Relaxed structures: Pm-3m YMg(110) on F-43m ScPdSb(110)

4 cells of YMg(110) on 3 of ScPdSb(110), with [001] along [1-1-2]; the film is strained by +1.9% and +1.9% in the plane and −0.7% along its normal. The learned potential PET-MAD placed the film on the substrate, for up to three pairs of terminations. DFT then relaxed up to 6 Å on each side of the interface, with the rest of the substrate held and the rest of the film rigid, and the same atoms of each slab alone.

The interface (20 Mg, 30 Pd, 30 Sb, 30 Sc and 20 Y atoms), relaxed in r2SCAN+rVV10:
130
Lattice="4.4745 6.3279 0 -8.949 6.3279 0 0 0 48" pbc="T T F"
Sb -6.704 6.231 7.275
Sb -2.229 6.231 7.275
Sb 2.246 6.231 7.275
Pd 0.005 1.503 7.54
Pd -4.469 7.831 7.54
Pd 0.005 7.831 7.54
Sc -2.232 3.106 7.56
Sc -6.707 9.434 7.56
Sc -2.232 9.434 7.56
Sc -4.471 6.318 9.634
Sc 0.003 6.318 9.634
Sc -4.471 12.646 9.634
Sb -4.473 3.171 9.661
Sb 0.001 3.171 9.661
Pd -2.237 4.744 9.697
Pd 2.237 4.744 9.697
Sb -4.473 9.499 9.661
Pd -2.237 11.072 9.697
Pd 0 1.582 11.902
Sc -2.237 3.164 11.902
Sc 2.237 3.164 11.902
Sb -6.712 6.328 11.902
Sb -2.237 6.328 11.902
Sb 2.237 6.328 11.902
Pd -4.474 7.91 11.902
Pd 0 7.91 11.902
Sc -2.237 9.492 11.902
Sc 0 0 14.139
Sb -4.475 3.164 14.139
Sb 0 3.164 14.139
Pd -6.712 4.746 14.139
Pd -2.237 4.746 14.139
Pd 2.237 4.746 14.139
Sc -4.474 6.328 14.139
Sc 0 6.328 14.139
Sb -4.474 9.492 14.139
Pd 0 1.582 16.377
Sc -2.237 3.164 16.377
Sc 2.237 3.164 16.377
Sb -6.712 6.328 16.377
Sb -2.237 6.328 16.377
Sb 2.237 6.328 16.377
Pd -4.474 7.91 16.377
Pd 0 7.91 16.377
Sc -2.237 9.492 16.377
Sc 0 0 18.614
Sb -4.475 3.164 18.614
Sb 0 3.164 18.614
Pd -6.712 4.746 18.614
Pd -2.237 4.746 18.614
Pd 2.237 4.746 18.614
Sc -4.474 6.328 18.614
Sc 0 6.328 18.614
Sb -4.474 9.492 18.614
Pd 0 1.582 20.851
Sc -2.237 3.164 20.851
Sc 2.237 3.164 20.851
Sb -6.712 6.328 20.851
Sb -2.237 6.328 20.851
Sb 2.237 6.328 20.851
Pd -4.474 7.91 20.851
Pd 0 7.91 20.851
Sc -2.237 9.492 20.851
Sb -4.471 3.181 23.075
Sb 0.003 3.174 23.074
Pd -2.23 4.748 23.065
Pd 2.24 4.741 23.093
Sc -4.476 6.328 23.07
Sc 0.007 6.338 23.078
Sb -4.477 9.497 23.089
Pd -2.238 11.066 23.085
Sc -4.472 12.649 23.077
Pd -0.002 1.585 25.268
Sc -2.221 3.172 25.313
Sb -6.704 6.302 25.313
Sb 2.23 6.297 25.33
Sb -2.223 6.371 25.251
Pd -4.476 7.901 25.274
Pd 0.021 7.94 25.285
Sc 2.218 3.161 25.375
Sc -2.221 9.517 25.378
Pd -2.176 4.789 27.416
Sc 0.026 6.268 27.417
Sc -4.486 12.572 27.372
Sc -4.475 6.195 27.454
Sb -4.491 9.309 27.609
Sb -0.024 3.066 27.694
Pd 2.276 4.712 27.678
Pd -6.791 4.828 27.674
Sb 0.054 9.428 27.688
Y -6.858 7.913 29.7
Mg -1.26 1.307 29.996
Mg -5.678 4.797 30.135
Mg 1.115 4.808 30.144
Mg -3.488 7.74 30.089
Y -2.282 4.603 30.174
Y -4.419 10.949 30.195
Y -0.244 7.877 30.38
Mg -7.838 6.344 32.699
Y -4.558 6.273 32.735
Mg -5.772 9.366 32.675
Y -0.116 3.081 32.773
Y 2.156 6.281 32.84
Y -2.352 9.434 32.818
Mg -3.461 3.132 32.863
Mg -1.231 6.217 32.882
Mg -1.213 1.52 35.453
Mg -5.688 4.684 35.453
Y -2.332 4.684 35.453
Mg 1.024 4.684 35.453
Y -6.806 7.847 35.453
Mg -3.451 7.847 35.453
Y -0.095 7.847 35.453
Y -4.569 11.011 35.453
Mg -3.444 3.1 38.062
Y -0.092 3.098 38.14
Mg -7.918 6.263 38.062
Y -4.566 6.262 38.14
Mg -1.207 6.264 38.062
Y 2.145 6.262 38.14
Mg -5.681 9.428 38.062
Y -2.329 9.426 38.14
Y -2.325 4.675 40.618
Y -6.799 7.839 40.618
Y -0.087 7.839 40.618
Y -4.562 11.003 40.618
Mg -1.2 1.513 40.78
Mg -5.674 4.677 40.78
Mg 1.038 4.677 40.78
Mg -3.437 7.841 40.78

The strained slab of Pm-3m YMg(110) alone (20 Mg and 20 Y atoms), relaxed in r2SCAN+rVV10:
40
Lattice="4.4745 6.3279 0 -8.949 6.3279 0 0 0 24" pbc="T T F"
Mg -1.197 1.53 6.614
Mg -5.671 4.694 6.614
Mg 1.041 4.694 6.614
Mg -3.434 7.858 6.614
Y -2.315 4.694 6.841
Y -6.79 7.858 6.841
Y -0.078 7.858 6.841
Y -4.552 11.023 6.841
Y -0.08 3.114 9.271
Y -4.555 6.277 9.271
Y 2.157 6.277 9.271
Y -2.317 9.442 9.271
Mg -3.436 3.113 9.408
Mg -7.911 6.277 9.408
Mg -1.199 6.277 9.409
Mg -5.673 9.441 9.408
Mg -1.207 1.537 12.008
Mg -5.682 4.701 12.008
Y -2.326 4.701 12.008
Mg 1.03 4.701 12.008
Y -6.8 7.865 12.008
Mg -3.445 7.865 12.008
Y -0.089 7.865 12.008
Y -4.563 11.029 12.008
Mg -3.438 3.117 14.616
Mg -7.912 6.281 14.616
Mg -1.201 6.281 14.616
Mg -5.675 9.445 14.616
Y -0.086 3.116 14.695
Y -4.56 6.28 14.695
Y 2.151 6.28 14.695
Y -2.323 9.444 14.695
Y -2.318 4.692 17.173
Y -6.793 7.856 17.173
Y -0.081 7.856 17.173
Y -4.556 11.02 17.173
Mg -1.194 1.531 17.334
Mg -5.668 4.695 17.334
Mg 1.044 4.695 17.334
Mg -3.431 7.859 17.334
